Relaxed structures: Au2Pb3

Biaxial strain was applied to Au2Pb3 in the (0001) plane. Positive strain is tensile. The atoms and the rest of the lattice relaxed, so that the only stress is the imposed one.

Au2Pb3 (P63/mmc), relaxed in r2SCAN (our DFT code):
{"group": "P6_3/mmc", "cell": {"a": 4.753, "c": 13.843}, "sites": [["Au", "4f", "1/3", "2/3", 0.1466], ["Pb", "2b", 0, 0, 0.25], ["Pb", "4f", "1/3", "2/3", 0.5739]]}

Au2Pb3 (P63/mmc), relaxed in vdW-DF (SIESTA):
{"group": "P6_3/mmc", "cell": {"a": 4.894, "c": 14.445}, "sites": [["Au", "4f", "1/3", "2/3", 0.148], ["Pb", "2b", 0, 0, 0.25], ["Pb", "4f", "1/3", "2/3", 0.5741]]}

Au2Pb3 (P63/mmc), -0.5% biaxial strain in the (0001) plane, relaxed in r2SCAN (our DFT code):
{"group": "P6_3/mmc", "cell": {"a": 4.731, "c": 13.951}, "sites": [["Au", "4f", "1/3", "2/3", 0.1471], ["Pb", "2b", 0, 0, 0.25], ["Pb", "4f", "1/3", "2/3", 0.5733]]}

Au2Pb3 (P63/mmc), -0.5% biaxial strain in the (0001) plane, relaxed in PBEsol (our DFT code):
{"group": "P6_3/mmc", "cell": {"a": 4.709, "c": 13.688}, "sites": [["Au", "4f", "1/3", "2/3", 0.1469], ["Pb", "2b", 0, 0, 0.25], ["Pb", "4f", "1/3", "2/3", 0.5739]]}

Au2Pb3 (P63/mmc), -0.5% biaxial strain in the (0001) plane, relaxed in HSE06 (our DFT code):
{"group": "P6_3/mmc", "cell": {"a": 4.737, "c": 13.9}, "sites": [["Au", "4f", "1/3", "2/3", 0.147], ["Pb", "2b", 0, 0, 0.25], ["Pb", "4f", "1/3", "2/3", 0.5732]]}

Au2Pb3 (P63/mmc), -0.5% biaxial strain in the (0001) plane, relaxed in vdW-DF (SIESTA):
{"group": "P6_3/mmc", "cell": {"a": 4.869, "c": 14.563}, "sites": [["Au", "4f", "1/3", "2/3", 0.1485], ["Pb", "2b", 0, 0, 0.25], ["Pb", "4f", "1/3", "2/3", 0.5737]]}

Au2Pb3 (P63/mmc), +0.5% biaxial strain in the (0001) plane, relaxed in r2SCAN (our DFT code):
{"group": "P6_3/mmc", "cell": {"a": 4.778, "c": 13.725}, "sites": [["Au", "4f", "1/3", "2/3", 0.146], ["Pb", "2b", 0, 0, 0.25], ["Pb", "4f", "1/3", "2/3", 0.5746]]}

Au2Pb3 (P63/mmc), +0.5% biaxial strain in the (0001) plane, relaxed in PBEsol (our DFT code):
{"group": "P6_3/mmc", "cell": {"a": 4.756, "c": 13.449}, "sites": [["Au", "4f", "1/3", "2/3", 0.1459], ["Pb", "2b", 0, 0, 0.25], ["Pb", "4f", "1/3", "2/3", 0.5759]]}

Au2Pb3 (P63/mmc), +0.5% biaxial strain in the (0001) plane, relaxed in HSE06 (our DFT code):
{"group": "P6_3/mmc", "cell": {"a": 4.784, "c": 13.688}, "sites": [["Au", "4f", "1/3", "2/3", 0.1459], ["Pb", "2b", 0, 0, 0.25], ["Pb", "4f", "1/3", "2/3", 0.5747]]}

Au2Pb3 (P63/mmc), +0.5% biaxial strain in the (0001) plane, relaxed in vdW-DF (SIESTA):
{"group": "P6_3/mmc", "cell": {"a": 4.918, "c": 14.337}, "sites": [["Au", "4f", "1/3", "2/3", 0.1475], ["Pb", "2b", 0, 0, 0.25], ["Pb", "4f", "1/3", "2/3", 0.5746]]}

Au2Pb3 (P63/mmc), +1% biaxial strain in the (0001) plane, relaxed in r2SCAN (our DFT code):
{"group": "P6_3/mmc", "cell": {"a": 4.802, "c": 13.604}, "sites": [["Au", "4f", "1/3", "2/3", 0.1455], ["Pb", "2b", 0, 0, 0.25], ["Pb", "4f", "1/3", "2/3", 0.5756]]}

Au2Pb3 (P63/mmc), +1% biaxial strain in the (0001) plane, relaxed in PBEsol (our DFT code):
{"group": "P6_3/mmc", "cell": {"a": 4.78, "c": 13.337}, "sites": [["Au", "4f", "1/3", "2/3", 0.1453], ["Pb", "2b", 0, 0, 0.25], ["Pb", "4f", "1/3", "2/3", 0.577]]}

Au2Pb3 (P63/mmc), +1% biaxial strain in the (0001) plane, relaxed in HSE06 (our DFT code):
{"group": "P6_3/mmc", "cell": {"a": 4.808, "c": 13.56}, "sites": [["Au", "4f", "1/3", "2/3", 0.1454], ["Pb", "2b", 0, 0, 0.25], ["Pb", "4f", "1/3", "2/3", 0.5758]]}

Au2Pb3 (P63/mmc), +1% biaxial strain in the (0001) plane, relaxed in vdW-DF (SIESTA):
{"group": "P6_3/mmc", "cell": {"a": 4.943, "c": 14.233}, "sites": [["Au", "4f", "1/3", "2/3", 0.147], ["Pb", "2b", 0, 0, 0.25], ["Pb", "4f", "1/3", "2/3", 0.5753]]}

Au2Pb3 (P63/mmc), +1% biaxial strain in the (0001) plane, other dimensions held, relaxed in r2SCAN (our DFT code):
{"group": "P6_3/mmc", "cell": {"a": 4.802, "c": 13.836}, "sites": [["Au", "4f", "1/3", "2/3", 0.1463], ["Pb", "2b", 0, 0, 0.25], ["Pb", "4f", "1/3", "2/3", 0.5744]]}

Au2Pb3 (P63/mmc), +1% biaxial strain in the (0001) plane, other dimensions held, relaxed in PBEsol (our DFT code):
{"group": "P6_3/mmc", "cell": {"a": 4.78, "c": 13.574}, "sites": [["Au", "4f", "1/3", "2/3", 0.1462], ["Pb", "2b", 0, 0, 0.25], ["Pb", "4f", "1/3", "2/3", 0.5755]]}

Au2Pb3 (P63/mmc), +1% biaxial strain in the (0001) plane, other dimensions held, relaxed in HSE06 (our DFT code):
{"group": "P6_3/mmc", "cell": {"a": 4.808, "c": 13.795}, "sites": [["Au", "4f", "1/3", "2/3", 0.1462], ["Pb", "2b", 0, 0, 0.25], ["Pb", "4f", "1/3", "2/3", 0.5744]]}

Au2Pb3 (P63/mmc), +1% biaxial strain in the (0001) plane, other dimensions held, relaxed in vdW-DF (SIESTA):
{"group": "P6_3/mmc", "cell": {"a": 4.943, "c": 14.448}, "sites": [["Au", "4f", "1/3", "2/3", 0.1477], ["Pb", "2b", 0, 0, 0.25], ["Pb", "4f", "1/3", "2/3", 0.5746]]}
